Relaxed crystal structures

GdAlTeO6 (P-31c), relaxed in r2SCAN:
{"group": "P-31c", "cell": {"a": 5.033, "c": 9.964}, "sites": [["Gd", "2b", 0, 0, 0], ["Al", "2c", "1/3", "2/3", 0.25], ["Te", "2d", "2/3", "1/3", 0.25], ["O", "12i", 0.3676, -0.002, 0.1436]]}

GdB3O6 (Ibam), relaxed in r2SCAN:
{"group": "Ibam", "cell": {"a": 6.15, "b": 8.353, "c": 7.826}, "sites": [["Gd", "4a", 0, 0, 0.25], ["B", "4b", 0.5, 0, 0.25], ["B", "8j", 0.1167, 0.316, 0], ["O", "8j", 0.0637, 0.161, 0], ["O", "16k", 0.1499, 0.4005, 0.151]]}

GdAlSiO (R-3m), relaxed in r2SCAN:
{"group": "R-3m", "cell": {"a": 3.987, "c": 31.366}, "sites": [["Gd", "6c", 0, 0, 0.3784], ["Al", "6c", 0, 0, 0.1948], ["Si", "6c", 0, 0, 0.1124], ["O", "6c", 0, 0, 0.3062]]}

GdAl(BO3)2 (Ibam), relaxed in r2SCAN:
{"group": "Ibam", "cell": {"a": 6.484, "b": 8.607, "c": 7.951}, "sites": [["Gd", "4a", 0, 0, 0.25], ["Al", "4b", 0.5, 0, 0.25], ["B", "8j", 0.1503, 0.2987, 0], ["O", "8j", 0.0895, 0.1496, 0], ["O", "16k", 0.1779, 0.3825, 0.1477]]}
